Relaxed structures: Fm-3m Rb2Se(110) on Immm LiC(101)

2 cells of Rb2Se(110) on 6 of LiC(101), with [001] along [11-1]; the film is strained by +4.3% and −1.6% in the plane and −1.2% along its normal. The learned potential PET-MAD placed the film on the substrate, for up to three pairs of terminations. DFT then relaxed up to 6 Å on each side of the interface, with the rest of the substrate held and the rest of the film rigid, and the same atoms of each slab alone.

The interface (84 C, 84 Li, 28 Rb and 14 Se atoms), relaxed in r2SCAN+rVV10:
210
Lattice="-8.024 0 0 -0.6334 -11.552 0 0 0 51.2" pbc="T T F"
Li -8.181 -8.9 6.55
Li -4.169 -8.9 6.55
Li -5.296 -5.049 6.55
Li -1.284 -5.049 6.55
Li -6.422 -1.198 6.55
Li -2.41 -1.198 6.55
C -6.885 -10.649 7.074
C -2.873 -10.649 7.074
C -6.133 -9.653 7.072
C -2.121 -9.653 7.072
C -8.011 -6.799 7.074
C -3.999 -6.799 7.074
C -7.259 -5.802 7.072
C -3.248 -5.802 7.072
C -5.125 -2.948 7.074
C -1.113 -2.948 7.074
C -4.374 -1.951 7.072
C -0.362 -1.951 7.072
Li -4.81 -11.424 7.786
Li -0.798 -11.424 7.786
Li -5.936 -7.573 7.786
Li -1.924 -7.573 7.786
Li -7.062 -3.723 7.786
Li -3.05 -3.723 7.786
Li -6.654 -10.049 9.335
Li -2.642 -10.049 9.335
Li -7.78 -6.198 9.335
Li -3.768 -6.198 9.335
Li -4.894 -2.347 9.335
Li -0.882 -2.347 9.335
C -8.571 -10.835 10.06
C -4.559 -10.835 10.06
C -6.435 -7.98 10.06
C -2.423 -7.98 10.06
C -5.685 -6.984 10.06
C -1.673 -6.984 10.06
C -7.561 -4.129 10.06
C -3.549 -4.129 10.06
C -6.811 -3.134 10.06
C -2.799 -3.134 10.06
C -4.676 -0.279 10.06
C -0.664 -0.279 10.06
Li -8.347 -8.775 10.769
Li -4.335 -8.775 10.769
Li -5.461 -4.925 10.769
Li -1.449 -4.925 10.769
Li -6.587 -1.074 10.769
Li -2.575 -1.074 10.769
Li -5.056 -11.244 12.31
Li -1.044 -11.244 12.31
Li -6.182 -7.394 12.31
Li -2.17 -7.394 12.31
Li -7.309 -3.543 12.31
Li -3.297 -3.543 12.31
C -4.835 -9.185 13.021
C -0.823 -9.185 13.021
C -8.096 -8.184 13.021
C -4.084 -8.184 13.021
C -5.961 -5.335 13.021
C -1.949 -5.335 13.021
C -5.211 -4.333 13.021
C -1.199 -4.333 13.021
C -7.088 -1.484 13.021
C -3.075 -1.484 13.021
C -6.337 -0.482 13.021
C -2.325 -0.482 13.021
Li -6.749 -9.976 13.732
Li -2.737 -9.976 13.732
Li -7.875 -6.125 13.732
Li -3.863 -6.125 13.732
Li -4.989 -2.274 13.732
Li -0.978 -2.274 13.732
Li -4.583 -8.592 15.283
Li -0.572 -8.592 15.283
Li -5.71 -4.741 15.283
Li -1.698 -4.741 15.283
Li -6.836 -0.89 15.283
Li -2.824 -0.89 15.283
C -7.248 -10.384 15.994
C -3.236 -10.384 15.994
C -6.497 -9.382 15.994
C -2.486 -9.382 15.994
C -8.374 -6.533 15.994
C -4.363 -6.533 15.994
C -7.624 -5.531 15.994
C -3.612 -5.531 15.994
C -5.489 -2.682 15.994
C -1.477 -2.682 15.994
C -4.738 -1.681 15.994
C -0.726 -1.681 15.994
Li -5.15 -11.174 16.705
Li -1.138 -11.174 16.705
Li -6.277 -7.323 16.705
Li -2.264 -7.323 16.705
Li -7.403 -3.472 16.705
Li -3.391 -3.472 16.705
Li -6.997 -9.79 18.256
Li -2.985 -9.79 18.256
Li -8.123 -5.939 18.256
Li -4.111 -5.939 18.256
Li -5.237 -2.089 18.256
Li -1.225 -2.089 18.256
C -4.899 -10.58 18.967
C -0.887 -10.58 18.967
C -6.776 -7.731 18.967
C -2.764 -7.731 18.967
C -6.025 -6.729 18.967
C -2.013 -6.729 18.967
C -7.902 -3.881 18.967
C -3.89 -3.881 18.967
C -7.151 -2.879 18.967
C -3.139 -2.879 18.967
C -5.016 -0.03 18.967
C -1.004 -0.03 18.967
Li -4.678 -8.521 19.677
Li -0.666 -8.521 19.677
Li -5.804 -4.671 19.677
Li -1.792 -4.671 19.677
Li -6.93 -0.82 19.677
Li -2.918 -0.82 19.677
Li -5.425 -10.962 21.242
Li -1.398 -10.963 21.24
Li -6.511 -7.155 21.231
Li -2.5 -7.162 21.238
Li -7.65 -3.279 21.199
Li -3.645 -3.279 21.209
C -8.418 -7.943 21.95
C -4.419 -7.944 21.941
C -6.28 -5.074 21.895
C -2.276 -5.085 21.899
C -5.547 -4.062 21.926
C -1.529 -4.082 21.896
C -7.445 -1.218 21.929
C -3.441 -1.211 21.919
C -2.689 -0.213 21.92
C -5.185 -8.93 21.985
C -1.157 -8.932 21.985
C -6.708 -0.21 21.964
Li -1.367 -1.995 22.547
Li -8.19 -5.886 22.597
Li -4.18 -5.894 22.618
Li -5.377 -1.972 22.6
Li -3.063 -9.715 22.722
Li -7.092 -9.711 22.755
Li -5.959 -4.572 24.168
Li -1.98 -4.627 24.169
Li -3.112 -0.587 24.192
Li -4.859 -8.348 24.281
Li -0.946 -8.334 24.333
Li -7.243 -0.522 24.287
Li -7.765 -3.17 24.649
C -1.829 -2.486 24.739
C -3.947 -5.286 24.785
C -7.904 -5.248 24.769
Li -3.769 -3.203 24.772
C -5.819 -2.423 24.831
C -1.063 -1.502 24.802
C -3.567 -10.084 24.926
C -4.689 -6.28 24.91
C -0.593 -6.27 24.853
C -5.061 -1.431 24.894
C -7.514 -10.127 25.058
C -6.824 -9.086 25.15
C -2.808 -9.098 25.066
Li -6.629 -6.983 25.409
Li -5.465 -10.939 25.481
Li -2.523 -6.79 25.888
Li -1.831 -11.175 25.965
Rb -0.208 -3.215 27.847
Rb -4.002 -3.081 27.939
Rb -8.499 -8.932 28.104
Rb -4.318 -8.823 28.054
Se -1.926 -0.199 28.25
Se -2.259 -6.064 28.258
Se -6.096 -3.117 30.676
Se -6.4 -8.89 30.778
Rb -4.317 -6.038 30.884
Rb -8.191 -5.941 30.862
Rb -3.985 -0.279 30.863
Rb -7.864 -0.205 30.858
Rb -8.431 -8.923 33.589
Rb -4.374 -8.855 33.59
Se -2.229 -6.003 33.592
Rb -8.114 -3.147 33.589
Rb -4.057 -3.079 33.59
Se -1.913 -0.227 33.592
Se -6.4 -8.891 36.384
Rb -8.228 -5.967 36.383
Rb -4.26 -6.035 36.381
Se -6.083 -3.115 36.384
Rb -3.944 -0.259 36.381
Rb -7.911 -0.191 36.383
Rb -8.431 -8.923 39.174
Rb -4.374 -8.855 39.175
Se -2.229 -6.003 39.176
Rb -8.114 -3.147 39.174
Rb -4.057 -3.079 39.175
Se -1.913 -0.227 39.176
Rb -8.202 -5.958 41.917
Rb -4.287 -6.037 41.909
Rb -3.971 -0.261 41.909
Rb -7.885 -0.182 41.917
Se -6.408 -8.884 42.07
Se -6.091 -3.108 42.07
Se -2.24 -5.99 44.574
Se -1.923 -0.214 44.574
Rb -0.534 -8.931 44.774
Rb -4.264 -8.827 44.781
Rb -0.217 -3.155 44.774
Rb -3.947 -3.051 44.781

The strained slab of Fm-3m Rb2Se(110) alone (28 Rb and 14 Se atoms), relaxed in r2SCAN+rVV10:
42
Lattice="-8.024 0 0 -0.6334 -11.552 0 0 0 30.24" pbc="T T F"
Rb -0.514 -8.919 6.731
Rb -4.242 -8.814 6.721
Rb -0.198 -3.143 6.731
Rb -3.926 -3.038 6.721
Se -2.22 -5.976 6.931
Se -1.903 -0.2 6.931
Se -6.386 -8.871 9.435
Se -6.069 -3.095 9.435
Rb -4.267 -6.024 9.594
Rb -8.181 -5.945 9.586
Rb -7.864 -0.169 9.586
Rb -3.95 -0.247 9.594
Rb -8.408 -8.91 12.327
Rb -4.352 -8.842 12.329
Se -2.207 -5.99 12.33
Rb -8.091 -3.134 12.327
Rb -4.035 -3.066 12.329
Se -1.89 -0.214 12.33
Se -6.377 -8.878 15.122
Rb -8.205 -5.954 15.121
Rb -4.238 -6.022 15.12
Se -6.06 -3.102 15.122
Rb -7.888 -0.178 15.121
Rb -3.921 -0.246 15.12
Rb -8.408 -8.91 17.912
Rb -4.352 -8.842 17.913
Se -2.207 -5.99 17.915
Rb -8.091 -3.134 17.912
Rb -4.035 -3.066 17.913
Se -1.89 -0.214 17.915
Rb -4.265 -6.024 20.647
Rb -3.948 -0.248 20.647
Rb -8.179 -5.945 20.656
Rb -7.862 -0.169 20.656
Se -6.385 -8.871 20.808
Se -6.068 -3.095 20.808
Se -2.217 -5.977 23.312
Se -1.901 -0.201 23.312
Rb -0.511 -8.918 23.512
Rb -4.241 -8.814 23.519
Rb -0.195 -3.142 23.512
Rb -3.924 -3.038 23.519
